Relaxed crystal structures

Al4C2SeS (I-4), relaxed in r2SCANh:
{"group": "I-4", "cell": {"a": 5.09, "c": 9.719}, "sites": [["Al", "8g", 0.1686, 0.2448, 0.1273], ["C", "2a", 0, 0, 0], ["C", "2c", 0, 0.5, 0.25], ["Se", "2b", 0, 0, 0.5], ["S", "2d", 0, 0.5, 0.75]]}

Al31BC16Se8S8 (P1), relaxed in r2SCANh:
{"group": "P1", "cell": {"a": 10.238, "b": 10.127, "c": 11.993, "alpha": 114.31, "beta": 115.28, "gamma": 90.12}, "sites": [["B", "1a", 0.5412, 0.4326, 0.1218], ["Al", "1a", 0.3137, 0.0226, 0.3724], ["Al", "1a", 0.1465, 0.186, 0.1219], ["Al", "1a", 0.0595, 0.353, 0.3728], ["Al", "1a", 0.4783, 0.4408, 0.6244], ["Al", "1a", 0.3103, 0.0255, 0.8765], ["Al", "1a", 0.149, 0.1874, 0.6295], ["Al", "1a", 0.0632, 0.3506, 0.8788], ["Al", "1a", 0.4804, 0.9408, 0.1273], ["Al", "1a", 0.312, 0.5242, 0.3678], ["Al", "1a", 0.1506, 0.6885, 0.1333], ["Al", "1a", 0.0625, 0.8576, 0.3771], ["Al", "1a", 0.4789, 0.9409, 0.6264], ["Al", "1a", 0.3179, 0.5155, 0.8848], ["Al", "1a", 0.1492, 0.686, 0.6308], ["Al", "1a", 0.0594, 0.8506, 0.8736], ["Al", "1a", 0.9824, 0.4413, 0.1271], ["Al", "1a", 0.8123, 0.022, 0.3735], ["Al", "1a", 0.6478, 0.1831, 0.1189], ["Al", "1a", 0.5497, 0.3561, 0.3589], ["Al", "1a", 0.9806, 0.4414, 0.6294], ["Al", "1a", 0.8138, 0.0153, 0.868], ["Al", "1a", 0.6472, 0.1877, 0.6248], ["Al", "1a", 0.5628, 0.3446, 0.8716], ["Al", "1a", 0.9772, 0.9418, 0.1273], ["Al", "1a", 0.8187, 0.5273, 0.3719], ["Al", "1a", 0.6544, 0.6869, 0.1372], ["Al", "1a", 0.5511, 0.8483, 0.37], ["Al", "1a", 0.9795, 0.9419, 0.6286], ["Al", "1a", 0.8147, 0.5211, 0.873], ["Al", "1a", 0.6469, 0.6846, 0.6248], ["Al", "1a", 0.5569, 0.8501, 0.8719], ["C", "1a", -0.0009, -0.0024, -0.0013], ["C", "1a", 0.1253, 0.374, 0.2496], ["C", "1a", -0.0001, 0.0027, 0.5012], ["C", "1a", 0.1277, 0.3749, 0.7541], ["C", "1a", 0.0009, 0.5021, 0.0005], ["C", "1a", 0.1244, 0.8789, 0.2515], ["C", "1a", -0.0002, 0.4998, 0.4999], ["C", "1a", 0.1252, 0.8743, 0.7511], ["C", "1a", 0.4993, -0.0003, -0.0015], ["C", "1a", 0.62, 0.3841, 0.2312], ["C", "1a", 0.5001, 0.0025, 0.5001], ["C", "1a", 0.6251, 0.3761, 0.75], ["C", "1a", 0.5117, 0.4876, 0.017], ["C", "1a", 0.625, 0.8743, 0.2516], ["C", "1a", 0.4984, 0.4995, 0.4946], ["C", "1a", 0.6242, 0.8721, 0.7487], ["Se", "1a", 0.2569, 0.2556, 0.007], ["Se", "1a", 0.25, 0.2508, 0.5003], ["Se", "1a", 0.2536, 0.7482, 0.0025], ["Se", "1a", 0.2506, 0.7509, 0.5044], ["Se", "1a", 0.7553, 0.246, -0.0032], ["Se", "1a", 0.7458, 0.2547, 0.4929], ["Se", "1a", 0.7478, 0.7477, 0.0018], ["Se", "1a", 0.7496, 0.7494, 0.4987], ["S", "1a", 0.376, 0.126, 0.2471], ["S", "1a", 0.3758, 0.1256, 0.7507], ["S", "1a", 0.3691, 0.6308, 0.2508], ["S", "1a", 0.3779, 0.6202, 0.7562], ["S", "1a", 0.8721, 0.1274, 0.2492], ["S", "1a", 0.8733, 0.125, 0.7469], ["S", "1a", 0.8814, 0.6283, 0.2523], ["S", "1a", 0.8749, 0.6244, 0.7498]]}

Al32C16OSe8S7 (I-4), relaxed in r2SCANh:
{"group": "I-4", "cell": {"a": 10.107, "c": 19.395}, "sites": [["Al", "8g", 0.0832, 0.1308, 0.0625], ["Al", "8g", 0.0841, 0.6275, 0.5625], ["Al", "8g", 0.0853, 0.6265, 0.0608], ["Al", "8g", 0.0855, 0.1277, 0.5618], ["Al", "8g", 0.1083, 0.3513, 0.1954], ["Al", "8g", 0.1216, 0.8335, 0.1883], ["Al", "8g", 0.1236, 0.8354, 0.6889], ["Al", "8g", 0.1271, 0.3302, 0.6891], ["C", "2a", 0, 0, 0], ["C", "2b", 0, 0, 0.5], ["C", "4f", 0, 0.5, 0.501], ["C", "8g", 0, 0.2564, 0.1268], ["C", "8g", 0.0007, 0.2492, 0.6259], ["C", "8g", 0.2434, 0.256, 0.2502], ["O", "2c", 0, 0.5, 0.25], ["Se", "8g", 0.0002, 0.7473, 0.3737], ["Se", "8g", 0.0008, 0.7513, 0.8744], ["S", "2d", 0, 0.5, 0.75], ["S", "4e", 0, 0, 0.2496], ["S", "8g", 0.2494, 0.7495, 0.5001]]}

YAl31C16Se8S8 (P1), relaxed in r2SCAN:
{"group": "P1", "cell": {"a": 10.259, "b": 10.272, "c": 12.202, "alpha": 115.16, "beta": 114.91, "gamma": 90.22}, "sites": [["Y", "1a", 0.4882, 0.4653, 0.1468], ["Al", "1a", 0.313, 0.021, 0.3733], ["Al", "1a", 0.1464, 0.1864, 0.1279], ["Al", "1a", 0.0612, 0.3509, 0.3742], ["Al", "1a", 0.4809, 0.4407, 0.6256], ["Al", "1a", 0.3144, 0.0204, 0.8727], ["Al", "1a", 0.1485, 0.1855, 0.6282], ["Al", "1a", 0.0589, 0.3531, 0.8725], ["Al", "1a", 0.477, 0.9403, 0.1254], ["Al", "1a", 0.3116, 0.5215, 0.3768], ["Al", "1a", 0.1405, 0.69, 0.1259], ["Al", "1a", 0.0572, 0.8517, 0.372], ["Al", "1a", 0.4792, 0.9421, 0.6267], ["Al", "1a", 0.3151, 0.5228, 0.866], ["Al", "1a", 0.1502, 0.6887, 0.6296], ["Al", "1a", 0.0585, 0.8535, 0.8732], ["Al", "1a", 0.9777, 0.4409, 0.1268], ["Al", "1a", 0.8151, 0.0198, 0.3731], ["Al", "1a", 0.6544, 0.1796, 0.1302], ["Al", "1a", 0.5648, 0.3458, 0.3783], ["Al", "1a", 0.9825, 0.4409, 0.6291], ["Al", "1a", 0.8142, 0.0215, 0.8729], ["Al", "1a", 0.6508, 0.186, 0.6283], ["Al", "1a", 0.5597, 0.355, 0.8666], ["Al", "1a", 0.9805, 0.9443, 0.1282], ["Al", "1a", 0.8224, 0.5132, 0.3789], ["Al", "1a", 0.6515, 0.6933, 0.118], ["Al", "1a", 0.5581, 0.8579, 0.3733], ["Al", "1a", 0.9787, 0.9399, 0.6264], ["Al", "1a", 0.8151, 0.5202, 0.8701], ["Al", "1a", 0.6473, 0.6861, 0.6252], ["Al", "1a", 0.5577, 0.8521, 0.8695], ["C", "1a", -0.0008, 0.0004, 0], ["C", "1a", 0.1233, 0.3751, 0.2503], ["C", "1a", -0.0002, -0.001, 0.5003], ["C", "1a", 0.1266, 0.375, 0.7507], ["C", "1a", -0.0016, 0.4996, -0.001], ["C", "1a", 0.1217, 0.8782, 0.2504], ["C", "1a", 0.0081, 0.4998, 0.5051], ["C", "1a", 0.1236, 0.8756, 0.7501], ["C", "1a", 0.4998, -0.0023, -0.0015], ["C", "1a", 0.6444, 0.3604, 0.2641], ["C", "1a", 0.5001, 0.0028, 0.5012], ["C", "1a", 0.6275, 0.375, 0.7459], ["C", "1a", 0.5049, 0.5099, -0.0145], ["C", "1a", 0.624, 0.8744, 0.2479], ["C", "1a", 0.5, 0.4984, 0.4979], ["C", "1a", 0.6248, 0.8752, 0.7478], ["Se", "1a", 0.242, 0.2444, -0.003], ["Se", "1a", 0.2513, 0.2502, 0.5016], ["Se", "1a", 0.2477, 0.749, -0.0016], ["Se", "1a", 0.2476, 0.7525, 0.5025], ["Se", "1a", 0.7471, 0.25, -0.0014], ["Se", "1a", 0.7551, 0.247, 0.5048], ["Se", "1a", 0.7535, 0.753, -0.005], ["Se", "1a", 0.7451, 0.7441, 0.4926], ["S", "1a", 0.3743, 0.1235, 0.2502], ["S", "1a", 0.3757, 0.1266, 0.7508], ["S", "1a", 0.3583, 0.6483, 0.2654], ["S", "1a", 0.375, 0.6272, 0.7452], ["S", "1a", 0.8791, 0.122, 0.251], ["S", "1a", 0.8746, 0.1231, 0.7497], ["S", "1a", 0.8722, 0.6232, 0.2488], ["S", "1a", 0.8751, 0.6249, 0.7477]]}

Al31C16SbSe8S8 (P1), relaxed in r2SCANh:
{"group": "P1", "cell": {"a": 10.256, "b": 10.201, "c": 12.148, "alpha": 114.67, "beta": 114.99, "gamma": 90.57}, "sites": [["Sb", "1a", 0.5162, 0.4784, 0.1547], ["Al", "1a", 0.3134, 0.0208, 0.3734], ["Al", "1a", 0.1485, 0.1893, 0.1287], ["Al", "1a", 0.0603, 0.3526, 0.375], ["Al", "1a", 0.4799, 0.4392, 0.6234], ["Al", "1a", 0.3158, 0.0244, 0.8752], ["Al", "1a", 0.1468, 0.1861, 0.6276], ["Al", "1a", 0.0615, 0.3561, 0.8767], ["Al", "1a", 0.4773, 0.9397, 0.125], ["Al", "1a", 0.3101, 0.5233, 0.3748], ["Al", "1a", 0.1381, 0.6913, 0.1282], ["Al", "1a", 0.0582, 0.8543, 0.374], ["Al", "1a", 0.4794, 0.94, 0.6257], ["Al", "1a", 0.3131, 0.5191, 0.8654], ["Al", "1a", 0.1509, 0.6912, 0.6327], ["Al", "1a", 0.06, 0.8543, 0.875], ["Al", "1a", 0.979, 0.4413, 0.1272], ["Al", "1a", 0.8128, 0.0193, 0.3723], ["Al", "1a", 0.6536, 0.1757, 0.1238], ["Al", "1a", 0.5597, 0.3469, 0.3741], ["Al", "1a", 0.9813, 0.4421, 0.63], ["Al", "1a", 0.8149, 0.0203, 0.8714], ["Al", "1a", 0.6508, 0.1851, 0.6252], ["Al", "1a", 0.5575, 0.3428, 0.8588], ["Al", "1a", 0.9786, 0.9454, 0.1278], ["Al", "1a", 0.824, 0.5222, 0.3809], ["Al", "1a", 0.6499, 0.6904, 0.1273], ["Al", "1a", 0.5534, 0.8496, 0.3699], ["Al", "1a", 0.9791, 0.9419, 0.6286], ["Al", "1a", 0.8136, 0.5201, 0.8702], ["Al", "1a", 0.6479, 0.6861, 0.6259], ["Al", "1a", 0.5578, 0.8506, 0.8699], ["C", "1a", 0.0008, 0.002, 0], ["C", "1a", 0.1225, 0.3749, 0.2507], ["C", "1a", -0.0018, -0.0004, 0.5001], ["C", "1a", 0.1248, 0.3741, 0.7506], ["C", "1a", -0.0034, 0.5003, -0.0012], ["C", "1a", 0.1203, 0.881, 0.2509], ["C", "1a", 0.0069, 0.5015, 0.5057], ["C", "1a", 0.1255, 0.8791, 0.7534], ["C", "1a", 0.4991, -0.0039, -0.0031], ["C", "1a", 0.6421, 0.3593, 0.2562], ["C", "1a", 0.5006, 0.001, 0.4999], ["C", "1a", 0.627, 0.3731, 0.7434], ["C", "1a", 0.5035, 0.4962, -0.019], ["C", "1a", 0.6221, 0.8755, 0.2487], ["C", "1a", 0.499, 0.499, 0.4959], ["C", "1a", 0.6251, 0.8742, 0.7483], ["Se", "1a", 0.2592, 0.2603, 0.0086], ["Se", "1a", 0.2503, 0.25, 0.5009], ["Se", "1a", 0.2487, 0.7471, -0.0007], ["Se", "1a", 0.2476, 0.7527, 0.5044], ["Se", "1a", 0.7485, 0.2482, -0.0036], ["Se", "1a", 0.7528, 0.249, 0.4999], ["Se", "1a", 0.7505, 0.7505, -0.002], ["Se", "1a", 0.7486, 0.7483, 0.4984], ["S", "1a", 0.374, 0.1238, 0.2487], ["S", "1a", 0.3736, 0.123, 0.7477], ["S", "1a", 0.3484, 0.6458, 0.2623], ["S", "1a", 0.3762, 0.6246, 0.7474], ["S", "1a", 0.8773, 0.1235, 0.2505], ["S", "1a", 0.8777, 0.1257, 0.7511], ["S", "1a", 0.8752, 0.6237, 0.2502], ["S", "1a", 0.8752, 0.6256, 0.7492]]}

ScAl31C16Se8S8 (P1), relaxed in r2SCANh:
{"group": "P1", "cell": {"a": 10.218, "b": 10.223, "c": 12.139, "alpha": 115.02, "beta": 114.91, "gamma": 90.08}, "sites": [["Sc", "1a", 0.4771, 0.4498, 0.1345], ["Al", "1a", 0.3134, 0.0208, 0.373], ["Al", "1a", 0.1463, 0.1855, 0.1281], ["Al", "1a", 0.0598, 0.3517, 0.3736], ["Al", "1a", 0.4802, 0.441, 0.6267], ["Al", "1a", 0.3142, 0.0193, 0.8722], ["Al", "1a", 0.1482, 0.186, 0.6279], ["Al", "1a", 0.0578, 0.3528, 0.8719], ["Al", "1a", 0.4785, 0.9408, 0.1266], ["Al", "1a", 0.3127, 0.5208, 0.3752], ["Al", "1a", 0.1436, 0.6885, 0.1265], ["Al", "1a", 0.0583, 0.8522, 0.3727], ["Al", "1a", 0.4794, 0.9417, 0.6272], ["Al", "1a", 0.3146, 0.522, 0.8694], ["Al", "1a", 0.1488, 0.6871, 0.6281], ["Al", "1a", 0.0586, 0.8527, 0.873], ["Al", "1a", 0.9787, 0.4411, 0.1271], ["Al", "1a", 0.8147, 0.0206, 0.3732], ["Al", "1a", 0.6515, 0.1828, 0.1289], ["Al", "1a", 0.5621, 0.3493, 0.3757], ["Al", "1a", 0.9808, 0.4412, 0.628], ["Al", "1a", 0.8139, 0.0209, 0.8728], ["Al", "1a", 0.6491, 0.186, 0.6278], ["Al", "1a", 0.5595, 0.3539, 0.87], ["Al", "1a", 0.9793, 0.9424, 0.1277], ["Al", "1a", 0.8176, 0.5173, 0.3752], ["Al", "1a", 0.6499, 0.6895, 0.1238], ["Al", "1a", 0.5592, 0.8554, 0.3734], ["Al", "1a", 0.9791, 0.9406, 0.627], ["Al", "1a", 0.8142, 0.5206, 0.8715], ["Al", "1a", 0.6476, 0.6861, 0.6264], ["Al", "1a", 0.5585, 0.8519, 0.8713], ["C", "1a", -0.0009, -0.0004, 0], ["C", "1a", 0.1242, 0.375, 0.2503], ["C", "1a", 0.0001, -0.0002, 0.5004], ["C", "1a", 0.1258, 0.3753, 0.7504], ["C", "1a", -0.001, 0.5, -0.0005], ["C", "1a", 0.1233, 0.8769, 0.2504], ["C", "1a", 0.0035, 0.5, 0.5022], ["C", "1a", 0.1242, 0.8749, 0.7499], ["C", "1a", 0.5001, -0.0012, -0.0007], ["C", "1a", 0.6348, 0.3678, 0.2567], ["C", "1a", 0.4999, 0.0014, 0.5006], ["C", "1a", 0.6263, 0.375, 0.7481], ["C", "1a", 0.5027, 0.5051, -0.0068], ["C", "1a", 0.625, 0.8753, 0.2494], ["C", "1a", 0.5002, 0.4993, 0.4993], ["C", "1a", 0.6249, 0.8751, 0.749], ["Se", "1a", 0.242, 0.2438, -0.0037], ["Se", "1a", 0.2507, 0.2502, 0.5009], ["Se", "1a", 0.249, 0.7497, -0.0006], ["Se", "1a", 0.2491, 0.7513, 0.5014], ["Se", "1a", 0.7488, 0.25, -0.0006], ["Se", "1a", 0.7525, 0.2487, 0.5027], ["Se", "1a", 0.7514, 0.7513, -0.002], ["Se", "1a", 0.7481, 0.7476, 0.4969], ["S", "1a", 0.3746, 0.1244, 0.2502], ["S", "1a", 0.3754, 0.1259, 0.7507], ["S", "1a", 0.3659, 0.6378, 0.258], ["S", "1a", 0.3748, 0.6262, 0.7475], ["S", "1a", 0.8772, 0.1236, 0.2507], ["S", "1a", 0.8743, 0.1241, 0.7496], ["S", "1a", 0.8744, 0.6245, 0.2498], ["S", "1a", 0.875, 0.625, 0.749]]}

InAl31C16Se8S8 (P1), relaxed in r2SCANh:
{"group": "P1", "cell": {"a": 10.211, "b": 10.218, "c": 12.149, "alpha": 115.02, "beta": 114.87, "gamma": 90.01}, "sites": [["In", "1a", 0.4852, 0.4409, 0.1272], ["Al", "1a", 0.3137, 0.0203, 0.373], ["Al", "1a", 0.1463, 0.1855, 0.1276], ["Al", "1a", 0.0608, 0.352, 0.3738], ["Al", "1a", 0.4802, 0.4411, 0.6263], ["Al", "1a", 0.3139, 0.0192, 0.8724], ["Al", "1a", 0.1484, 0.1859, 0.6281], ["Al", "1a", 0.0577, 0.3522, 0.8719], ["Al", "1a", 0.4787, 0.941, 0.1271], ["Al", "1a", 0.3135, 0.5213, 0.3735], ["Al", "1a", 0.1462, 0.687, 0.1278], ["Al", "1a", 0.0586, 0.852, 0.3728], ["Al", "1a", 0.4794, 0.9416, 0.627], ["Al", "1a", 0.3123, 0.523, 0.8677], ["Al", "1a", 0.1495, 0.6869, 0.6281], ["Al", "1a", 0.0585, 0.8524, 0.8728], ["Al", "1a", 0.9789, 0.4411, 0.1272], ["Al", "1a", 0.8148, 0.0201, 0.3736], ["Al", "1a", 0.6537, 0.1808, 0.1296], ["Al", "1a", 0.5613, 0.3492, 0.3771], ["Al", "1a", 0.9808, 0.4414, 0.6282], ["Al", "1a", 0.8138, 0.0207, 0.8727], ["Al", "1a", 0.6492, 0.1852, 0.627], ["Al", "1a", 0.5598, 0.3521, 0.8675], ["Al", "1a", 0.9802, 0.9414, 0.1275], ["Al", "1a", 0.8197, 0.52, 0.3774], ["Al", "1a", 0.6509, 0.6906, 0.1249], ["Al", "1a", 0.5583, 0.8532, 0.3727], ["Al", "1a", 0.9795, 0.9405, 0.6275], ["Al", "1a", 0.8149, 0.5208, 0.8716], ["Al", "1a", 0.6478, 0.6863, 0.6266], ["Al", "1a", 0.5587, 0.8521, 0.8715], ["C", "1a", -0.001, -0.0005, -0.0001], ["C", "1a", 0.1246, 0.3752, 0.2502], ["C", "1a", 0.0005, -0.0004, 0.5008], ["C", "1a", 0.1253, 0.3751, 0.7503], ["C", "1a", -0.0006, 0.4999, -0.0002], ["C", "1a", 0.1241, 0.8759, 0.2504], ["C", "1a", 0.0046, 0.5, 0.5027], ["C", "1a", 0.1247, 0.8742, 0.7499], ["C", "1a", 0.5003, -0.001, -0.0002], ["C", "1a", 0.6393, 0.3662, 0.2614], ["C", "1a", 0.5001, 0.0008, 0.5003], ["C", "1a", 0.627, 0.3749, 0.7471], ["C", "1a", 0.5032, 0.5081, -0.0117], ["C", "1a", 0.6251, 0.8756, 0.25], ["C", "1a", 0.4999, 0.5, 0.4995], ["C", "1a", 0.6248, 0.8752, 0.7492], ["Se", "1a", 0.2393, 0.2413, -0.0062], ["Se", "1a", 0.2511, 0.2501, 0.5011], ["Se", "1a", 0.2492, 0.75, -0.0001], ["Se", "1a", 0.2493, 0.7511, 0.5008], ["Se", "1a", 0.7485, 0.2504, -0.0002], ["Se", "1a", 0.7531, 0.2486, 0.5025], ["Se", "1a", 0.752, 0.7515, -0.0019], ["Se", "1a", 0.7491, 0.7485, 0.4982], ["S", "1a", 0.3745, 0.1245, 0.2502], ["S", "1a", 0.3757, 0.1261, 0.7511], ["S", "1a", 0.3692, 0.6345, 0.2565], ["S", "1a", 0.3755, 0.6263, 0.7475], ["S", "1a", 0.8785, 0.1233, 0.2515], ["S", "1a", 0.8738, 0.1239, 0.7495], ["S", "1a", 0.874, 0.6243, 0.2499], ["S", "1a", 0.8752, 0.625, 0.749]]}

Al32C16TeSe7S8 (I-4), relaxed in r2SCANh:
{"group": "I-4", "cell": {"a": 10.219, "c": 19.468}, "sites": [["Al", "8g", 0.0834, 0.1225, 0.5634], ["Al", "8g", 0.0844, 0.6224, 0.5631], ["Al", "8g", 0.0838, 0.6231, 0.0638], ["Al", "8g", 0.0847, 0.1209, 0.0631], ["Al", "8g", 0.1254, 0.3357, 0.6862], ["Al", "8g", 0.1272, 0.8337, 0.6863], ["Al", "8g", 0.1277, 0.8348, 0.1865], ["Al", "8g", 0.1333, 0.3272, 0.1833], ["C", "2a", 0, 0, 0], ["C", "2b", 0, 0, 0.5], ["C", "4f", 0, 0.5, 0.0005], ["C", "8g", 0.0005, 0.7496, 0.6246], ["C", "8g", 0.0001, 0.7529, 0.1241], ["C", "8g", 0.2473, 0.2524, 0.7499], ["Te", "2c", 0, 0.5, 0.25], ["Se", "2d", 0, 0.5, 0.75], ["Se", "4e", 0, 0, 0.2503], ["Se", "8g", 0.2497, 0.2503, 0.5001], ["S", "8g", 0.0003, 0.2506, 0.8752], ["S", "8g", 0.0004, 0.7517, 0.3758]]}

GaAl31C16Se8S8 (P1), relaxed in r2SCANh:
{"group": "P1", "cell": {"a": 10.187, "b": 10.186, "c": 12.103, "alpha": 114.87, "beta": 114.89, "gamma": 90.02}, "sites": [["Ga", "1a", 0.4852, 0.4394, 0.126], ["Al", "1a", 0.3139, 0.0205, 0.3728], ["Al", "1a", 0.1478, 0.1862, 0.127], ["Al", "1a", 0.0595, 0.3524, 0.373], ["Al", "1a", 0.4794, 0.4411, 0.6268], ["Al", "1a", 0.3138, 0.0208, 0.873], ["Al", "1a", 0.1479, 0.1861, 0.6275], ["Al", "1a", 0.0593, 0.3521, 0.8733], ["Al", "1a", 0.4793, 0.941, 0.1272], ["Al", "1a", 0.3139, 0.5212, 0.372], ["Al", "1a", 0.1485, 0.6861, 0.1282], ["Al", "1a", 0.059, 0.8524, 0.373], ["Al", "1a", 0.4794, 0.9412, 0.6271], ["Al", "1a", 0.3131, 0.5209, 0.8719], ["Al", "1a", 0.1484, 0.6863, 0.6277], ["Al", "1a", 0.0589, 0.8522, 0.8728], ["Al", "1a", 0.9795, 0.4411, 0.1272], ["Al", "1a", 0.8139, 0.0204, 0.3729], ["Al", "1a", 0.6493, 0.1843, 0.1273], ["Al", "1a", 0.5584, 0.3516, 0.3732], ["Al", "1a", 0.9797, 0.4413, 0.6276], ["Al", "1a", 0.8139, 0.0204, 0.8725], ["Al", "1a", 0.6482, 0.1859, 0.627], ["Al", "1a", 0.5592, 0.3512, 0.8711], ["Al", "1a", 0.9798, 0.9412, 0.1273], ["Al", "1a", 0.8157, 0.5214, 0.374], ["Al", "1a", 0.649, 0.6873, 0.1276], ["Al", "1a", 0.5578, 0.8514, 0.3722], ["Al", "1a", 0.9795, 0.9411, 0.6275], ["Al", "1a", 0.8144, 0.5206, 0.8725], ["Al", "1a", 0.6478, 0.6861, 0.627], ["Al", "1a", 0.5587, 0.852, 0.8724], ["C", "1a", -0.0001, 0, -0.0001], ["C", "1a", 0.125, 0.3751, 0.25], ["C", "1a", 0, 0, 0.5002], ["C", "1a", 0.1249, 0.3749, 0.7501], ["C", "1a", 0.0001, 0.5001, 0.0001], ["C", "1a", 0.1249, 0.8752, 0.2501], ["C", "1a", 0.0011, 0.5, 0.5006], ["C", "1a", 0.125, 0.8749, 0.7501], ["C", "1a", 0.5, -0.0004, -0.0002], ["C", "1a", 0.6281, 0.3733, 0.252], ["C", "1a", 0.5001, 0.0002, 0.5], ["C", "1a", 0.6255, 0.375, 0.7492], ["C", "1a", 0.5011, 0.5013, -0.0023], ["C", "1a", 0.6249, 0.8751, 0.2501], ["C", "1a", 0.4997, 0.5001, 0.4997], ["C", "1a", 0.6249, 0.8749, 0.7498], ["Se", "1a", 0.2495, 0.2492, -0.0005], ["Se", "1a", 0.2502, 0.25, 0.5002], ["Se", "1a", 0.2499, 0.75, 0.0001], ["Se", "1a", 0.2499, 0.7502, 0.5003], ["Se", "1a", 0.7498, 0.25, -0.0002], ["Se", "1a", 0.7504, 0.25, 0.4999], ["Se", "1a", 0.7503, 0.7501, -0.0003], ["Se", "1a", 0.7498, 0.7498, 0.4997], ["S", "1a", 0.3749, 0.1249, 0.2499], ["S", "1a", 0.3752, 0.1252, 0.7501], ["S", "1a", 0.3742, 0.6265, 0.2508], ["S", "1a", 0.3754, 0.6249, 0.7499], ["S", "1a", 0.8757, 0.1248, 0.2504], ["S", "1a", 0.8749, 0.1249, 0.7499], ["S", "1a", 0.8749, 0.6249, 0.2501], ["S", "1a", 0.875, 0.625, 0.7498]]}
